Relaxed structures from a DFT study of these cases:
- the reaction CuBr* + Cl* + HBr(g) → CuBr2* + HCl(g) at a top Cu atom (originally bonded to 4 Cl) on CuCl2(001)
- the reaction CuBr2* → Cu vacancy + CuBr2(g) at a top Cu atom (originally bonded to 4 Cl) on CuCl2(001)
- the reaction Cu* + 2 Cl* → Cu vacancy + CuCl2(g) at a top Cu atom (originally bonded to 4 Cl) on CuCl2(001)
- the reaction Cu* + 2 Cl* + 2 HBr(g) → Cu vacancy + CuBr2(g) + 2 HCl(g) at a top Cu atom (originally bonded to 4 Cl) on CuCl2(001)
- the etch reaction CuCl2(s) + 2 HBr(g) → CuBr2(g) + 2 HCl(g) of bulk CuCl2 (C2/m)
- a top Cu atom (originally bonded to 4 Cl) carrying 1 Br (the surface has 1 Cl fewer) on CuCl2(001)
- a top Cu atom (originally bonded to 4 Cl) carrying 2 Br (the surface has 2 Cl fewer) on CuCl2(001)

They can include metastable forms and reference structures, such as a clean host or a free molecule. Learned potentials proposed many of the starting structures, and made any amorphous part.

A slab (Br2Cl58Cu30, net moment 30 μB), relaxed in r2SCAN+rVV10 with the first 30 atoms held:
90
Lattice="13.0369 0 0 -2.5868 12.7777 0 0 0 27.5" pbc="T T F"
Cl 9.778 0.508 6
Cl 6.129 1.36 6
Cl 2.48 2.212 6.001
Cl 11.868 3.064 6
Cl 8.219 3.916 6
Cl 4.57 4.767 6.001
Cl 0.921 5.619 6
Cl 10.309 6.471 6
Cl 6.66 7.323 6.001
Cl 3.011 8.175 6
Cl -0.638 9.027 6
Cl 8.75 9.879 6
Cl 5.101 10.73 6
Cl 1.452 11.582 6
Cl -2.197 12.434 6.001
Cu 4.473 0.582 7.36
Cu 0.824 1.434 7.36
Cu 10.212 2.286 7.36
Cu 6.563 3.138 7.36
Cu 2.914 3.989 7.36
Cu -0.735 4.841 7.36
Cu 8.653 5.693 7.36
Cu 5.004 6.545 7.36
Cu 1.355 7.397 7.36
Cu 10.743 8.249 7.36
Cu 7.094 9.1 7.36
Cu 3.445 9.952 7.36
Cu -0.204 10.804 7.36
Cu 9.184 11.656 7.36
Cu 5.535 12.508 7.36
Cl 12.209 0.654 8.722
Cl 8.558 1.507 8.721
Cl 4.909 2.359 8.721
Cl 1.262 3.208 8.723
Cl 10.65 4.06 8.722
Cl 7 4.914 8.723
Cl 3.35 5.766 8.723
Cl -0.298 6.615 8.723
Cl 9.094 7.464 8.72
Cl 5.437 8.321 8.713
Cl 1.781 9.176 8.714
Cl -1.86 10.025 8.721
Cl 7.524 10.883 8.716
Cl 3.876 11.736 8.714
Cl 0.232 12.58 8.721
Br 3.83 9.63 11.641
Br 7.512 8.759 11.656
Cl 4.842 0.284 11.793
Cl 1.201 1.132 11.813
Cl 10.595 1.985 11.816
Cl 6.938 2.827 11.804
Cl 3.28 3.672 11.814
Cl -0.362 4.523 11.817
Cl 9.05 5.358 11.812
Cl 5.37 6.187 11.812
Cl 1.708 7.058 11.812
Cl 11.144 7.923 11.811
Cl 0.16 10.501 11.794
Cl 9.581 11.377 11.808
Cl 5.928 12.239 11.8
Cu 12.589 0.359 13.184
Cu 8.943 1.21 13.183
Cu 5.285 2.047 13.166
Cu 1.632 2.898 13.181
Cu 11.023 3.755 13.181
Cu 7.381 4.595 13.169
Cu 3.721 5.436 13.186
Cu 0.064 6.298 13.184
Cu 9.474 7.15 13.166
Cu 5.795 7.978 13.156
Cu 2.141 8.839 13.16
Cu -1.471 9.707 13.169
Cu 7.932 10.592 13.161
Cu 4.273 11.451 13.151
Cu 0.609 12.272 13.158
Cl 7.285 0.431 14.539
Cl 3.637 1.261 14.529
Cl 9.374 2.978 14.545
Cl 5.724 3.82 14.531
Cl 2.068 4.666 14.547
Cl 11.455 5.524 14.548
Cl 7.817 6.372 14.526
Cl 4.147 7.22 14.538
Cl 0.498 8.079 14.543
Cl 9.908 8.931 14.524
Cl 6.273 9.769 14.483
Cl 2.624 10.625 14.486
Cl -1.038 11.486 14.526
Cl 8.348 12.356 14.545
Cl -0.013 2.123 14.551

A slab (Br2Cl58Cu30, net moment 30 μB), relaxed in r2SCAN+rVV10 with the first 30 atoms held:
90
Lattice="13.0369 0 0 -2.5868 12.7777 0 0 0 27.5" pbc="T T F"
Cl 9.778 0.508 6
Cl 6.129 1.36 6
Cl 2.48 2.212 6.001
Cl 11.868 3.064 6
Cl 8.219 3.916 6
Cl 4.57 4.767 6.001
Cl 0.921 5.619 6
Cl 10.309 6.471 6
Cl 6.66 7.323 6.001
Cl 3.011 8.175 6
Cl -0.638 9.027 6
Cl 8.75 9.879 6
Cl 5.101 10.73 6
Cl 1.452 11.582 6
Cl -2.197 12.434 6.001
Cu 4.473 0.582 7.36
Cu 0.824 1.434 7.36
Cu 10.212 2.286 7.36
Cu 6.563 3.138 7.36
Cu 2.914 3.989 7.36
Cu -0.735 4.841 7.36
Cu 8.653 5.693 7.36
Cu 5.004 6.545 7.36
Cu 1.355 7.397 7.36
Cu 10.743 8.249 7.36
Cu 7.094 9.1 7.36
Cu 3.445 9.952 7.36
Cu -0.204 10.804 7.36
Cu 9.184 11.656 7.36
Cu 5.535 12.508 7.36
Cl 12.206 0.655 8.72
Cl 8.557 1.507 8.72
Cl 4.907 2.361 8.719
Cl 1.259 3.211 8.72
Cl 10.648 4.062 8.721
Cl 7 4.913 8.723
Cl 3.349 5.767 8.721
Cl -0.299 6.616 8.721
Cl 9.09 7.467 8.722
Cl 5.445 8.317 8.72
Cl 1.781 9.176 8.712
Cl -1.861 10.026 8.719
Cl 7.529 10.877 8.721
Cl 3.875 11.736 8.713
Cl 0.23 12.582 8.719
Br 3.849 9.624 11.628
Cl 4.847 0.276 11.753
Cl 1.197 1.128 11.763
Cl 10.588 1.993 11.789
Cl 6.946 2.818 11.784
Cl 3.289 3.682 11.771
Cl -0.371 4.531 11.79
Cl 5.402 6.215 11.8
Cl 1.709 7.061 11.783
Cl 11.129 7.934 11.783
Cl 7.497 8.774 11.799
Cl 0.166 10.496 11.753
Cl 9.558 11.349 11.773
Cl 5.937 12.229 11.782
Cl 9.014 5.395 11.855
Cu 12.587 0.348 13.131
Cu 5.28 2.036 13.127
Cu 1.637 2.896 13.132
Cu 3.727 5.449 13.141
Cu 5.821 8.01 13.149
Cu 2.142 8.842 13.132
Cu -1.47 9.72 13.128
Cu 7.911 10.568 13.14
Cu 4.277 11.451 13.133
Cu 0.612 12.268 13.113
Cu 8.942 1.209 13.158
Cu 11.027 3.753 13.165
Cu 7.362 4.571 13.186
Cu 0.068 6.301 13.157
Cu 9.493 7.178 13.186
Cl 7.28 0.436 14.514
Cl 3.626 1.256 14.484
Cl -0.01 2.115 14.5
Cl 9.385 2.964 14.533
Cl 5.695 3.789 14.517
Cl 2.074 4.668 14.499
Cl 11.474 5.518 14.534
Cl 4.144 7.236 14.494
Cl 0.497 8.084 14.513
Cl 9.929 8.967 14.515
Cl 6.245 9.806 14.496
Cl 2.614 10.633 14.458
Cl -1.034 11.497 14.483
Cl 8.353 12.342 14.499
Br 7.808 6.383 14.721

A slab (Br2Cl58Cu30, net moment 30 μB), relaxed in r2SCAN+rVV10 with the first 30 atoms held:
90
Lattice="13.0369 0 0 -2.5868 12.7777 0 0 0 27.5" pbc="T T F"
Cl 9.778 0.508 6
Cl 6.129 1.36 6
Cl 2.48 2.212 6.001
Cl 11.868 3.064 6
Cl 8.219 3.916 6
Cl 4.57 4.767 6.001
Cl 0.921 5.619 6
Cl 10.309 6.471 6
Cl 6.66 7.323 6.001
Cl 3.011 8.175 6
Cl -0.638 9.027 6
Cl 8.75 9.879 6
Cl 5.101 10.73 6
Cl 1.452 11.582 6
Cl -2.197 12.434 6.001
Cu 4.473 0.582 7.36
Cu 0.824 1.434 7.36
Cu 10.212 2.286 7.36
Cu 6.563 3.138 7.36
Cu 2.914 3.989 7.36
Cu -0.735 4.841 7.36
Cu 8.653 5.693 7.36
Cu 5.004 6.545 7.36
Cu 1.355 7.397 7.36
Cu 10.743 8.249 7.36
Cu 7.094 9.1 7.36
Cu 3.445 9.952 7.36
Cu -0.204 10.804 7.36
Cu 9.184 11.656 7.36
Cu 5.535 12.508 7.36
Cl 12.206 0.656 8.72
Cl 8.556 1.508 8.719
Cl 4.908 2.359 8.72
Cl 1.259 3.211 8.719
Cl 10.647 4.063 8.719
Cl 6.998 4.917 8.721
Cl 3.348 5.766 8.72
Cl -0.3 6.618 8.72
Cl 9.091 7.466 8.719
Cl 5.433 8.324 8.715
Cl 1.789 9.174 8.72
Cl -1.862 10.025 8.72
Cl 7.526 10.883 8.715
Cl 3.881 11.728 8.721
Cl 0.231 12.581 8.72
Br 7.48 8.785 11.689
Cl 4.862 0.263 11.768
Cl 1.218 1.128 11.771
Cl 10.598 1.972 11.772
Cl 6.949 2.818 11.768
Cl 3.293 3.665 11.772
Cl -0.349 4.526 11.766
Cl 9.053 5.361 11.778
Cl 5.366 6.193 11.785
Cl 1.74 7.082 11.773
Cl 11.147 7.922 11.777
Cl 3.823 9.639 11.78
Cl 0.185 10.488 11.769
Cl 9.6 11.373 11.784
Cl 5.917 12.201 11.781
Cu 12.611 0.365 13.145
Cu 8.939 1.2 13.132
Cu 5.295 2.039 13.129
Cu 1.645 2.895 13.136
Cu 11.034 3.749 13.13
Cu 7.393 4.585 13.136
Cu 3.716 5.429 13.145
Cu 0.085 6.301 13.129
Cu 9.486 7.143 13.14
Cu 2.17 8.863 13.134
Cu -1.458 9.703 13.136
Cu 4.257 11.419 13.137
Cu 0.621 12.264 13.129
Cu 5.786 7.947 13.175
Cu 7.965 10.612 13.174
Cl 7.277 0.428 14.491
Cl 3.64 1.263 14.491
Cl -0.002 2.134 14.504
Cl 9.382 2.969 14.495
Cl 5.732 3.811 14.495
Cl 2.066 4.66 14.504
Cl 11.472 5.522 14.494
Cl 7.838 6.349 14.505
Cl 4.126 7.189 14.527
Cl 0.522 8.076 14.494
Cl 9.938 8.916 14.504
Cl 2.594 10.643 14.495
Cl -1.03 11.483 14.493
Cl 8.38 12.389 14.525
Br 6.271 9.775 14.67
